Relaxed structures from a DFT study of the aqueous oxidation of the Ge-Si bond of GeH2(SiH3)-SiH3 (a cluster model of SiGe) by HOCl; 3 further explicit waters, one-step oxidation

They can include metastable forms and fragments. Learned potentials proposed many of the starting structures.

The reactants' complex (1 Cl, 1 Ge, 15 H, 4 O and 2 Si atoms, singlet), relaxed in B3LYP-D4 in a continuum of water:
23
pbc="F F F"
Si 2.207 0.415 0.393
Ge 0.803 2.133 1.287
Si -0.915 1.335 2.75
O -0.75 -1.337 0.525
Cl -2.12 -2.141 1.143
O -0.358 -0.706 -3.256
O -1.634 0.409 -1.143
O 0.384 -2.803 -1.62
H 2.431 -0.656 1.398
H 1.602 -0.184 -0.822
H 3.529 0.985 0.02
H 1.687 3.139 2.061
H 0.153 2.914 0.12
H -1.25 2.386 3.749
H -0.464 0.126 3.485
H -2.149 1.009 1.994
H -1.127 -0.615 -0.099
H -0.941 -1.035 -3.957
H -0.058 -1.51 -2.766
H -1.197 0.096 -1.979
H -1.262 1.288 -0.966
H 1.347 -2.874 -1.526
H 0.082 -2.374 -0.791

The products' complex (1 Cl, 1 Ge, 15 H, 4 O and 2 Si atoms, singlet), relaxed in B3LYP-D4 in a continuum of water:
23
pbc="F F F"
Si -1.682 1.774 0.208
Ge 0.634 1.943 0.775
Si 1.4 -0.255 2.952
O 1.089 0.252 1.405
Cl -1.846 -1.129 -3.621
O 0.932 -1.416 -0.571
O 0.867 0.012 -2.682
O -1.465 -2.267 -0.776
H -2.415 1.243 1.384
H -1.843 0.858 -0.945
H -2.201 3.121 -0.141
H 0.964 2.883 1.949
H 1.602 2.155 -0.401
H 0.248 0.047 3.838
H 2.606 0.426 3.486
H 1.624 -1.717 2.892
H 1.007 -0.801 0.233
H 0.974 -0.815 -1.413
H -0.023 -1.809 -0.583
H 0.765 0.945 -2.433
H -0.015 -0.261 -3.052
H -1.542 -3.234 -0.807
H -1.678 -1.956 -1.697
